Relaxed crystal structures

Sc4AsSe3 (I4/mmm), relaxed in r2SCAN+rVV10:
{"group": "I4/mmm", "cell": {"a": 5.441, "c": 10.918}, "sites": [["Sc", "4c", 0, 0.5, 0], ["Sc", "4e", 0, 0, 0.2401], ["As", "2a", 0, 0, 0], ["Se", "2b", 0, 0, 0.5], ["Se", "4d", 0, 0.5, 0.25]]}

Cr4SeS3 (I4/mmm), relaxed in r2SCAN+rVV10:
{"group": "I4/mmm", "cell": {"a": 5.109, "c": 10.171}, "sites": [["Cr", "4c", 0, 0.5, 0], ["Cr", "4e", 0, 0, 0.2578], ["Se", "2a", 0, 0, 0], ["S", "2b", 0, 0, 0.5], ["S", "4d", 0, 0.5, 0.25]]}

Ca2Th2AsSe3 (I4/mmm), relaxed in r2SCAN+rVV10:
{"group": "I4/mmm", "cell": {"a": 5.92, "c": 11.888}, "sites": [["Th", "4c", 0, 0.5, 0], ["Ca", "4e", 0, 0, 0.2475], ["As", "2a", 0, 0, 0], ["Se", "2b", 0, 0, 0.5], ["Se", "4d", 0, 0.5, 0.25]]}

KPtSe2 (I4/mmm), relaxed in r2SCAN+rVV10:
{"group": "I4/mmm", "cell": {"a": 5.155, "c": 16.738}, "sites": [["Pt", "2a", 0, 0, 0], ["Pt", "2b", 0, 0, 0.5], ["Se", "4c", 0, 0.5, 0], ["K", "4d", 0, 0.5, 0.25], ["Se", "4e", 0, 0, 0.1454]]}

Na2PtSi (I4/mmm), relaxed in r2SCAN+rVV10:
{"group": "I4/mmm", "cell": {"a": 4.77, "c": 23.469}, "sites": [["Pt", "2a", 0, 0, 0], ["Pt", "2b", 0, 0, 0.5], ["Si", "4c", 0, 0.5, 0], ["Na", "4d", 0, 0.5, 0.25], ["Na", "4e", 0, 0, 0.1193]]}

Ca2Y2As2SeS (I4/mmm), relaxed in r2SCAN+rVV10:
{"group": "I4/mmm", "cell": {"a": 5.789, "c": 11.637}, "sites": [["Ca", "4c", 0, 0.5, 0], ["Y", "4e", 0, 0, 0.2447], ["S", "2a", 0, 0, 0], ["Se", "2b", 0, 0, 0.5], ["As", "4d", 0, 0.5, 0.25]]}

Ca2Sn2SeS3 (I4/mmm), relaxed in r2SCAN+rVV10:
{"group": "I4/mmm", "cell": {"a": 5.795, "c": 11.588}, "sites": [["Sn", "4c", 0, 0.5, 0], ["Ca", "4e", 0, 0, 0.2438], ["S", "2a", 0, 0, 0], ["Se", "2b", 0, 0, 0.5], ["S", "4d", 0, 0.5, 0.25]]}

SrCa3Se2S2 (I4/mmm), relaxed in r2SCAN+rVV10:
{"group": "I4/mmm", "cell": {"a": 5.881, "c": 11.791}, "sites": [["Sr", "2a", 0, 0, 0], ["Ca", "2b", 0, 0, 0.5], ["S", "4c", 0, 0.5, 0], ["Ca", "4d", 0, 0.5, 0.25], ["Se", "4e", 0, 0, 0.2564]]}

Ca3EuSe2S2 (I4/mmm), relaxed in r2SCAN+rVV10:
{"group": "I4/mmm", "cell": {"a": 5.838, "c": 11.718}, "sites": [["Eu", "2a", 0, 0, 0], ["Ca", "2b", 0, 0, 0.5], ["S", "4c", 0, 0.5, 0], ["Ca", "4d", 0, 0.5, 0.25], ["Se", "4e", 0, 0, 0.254]]}
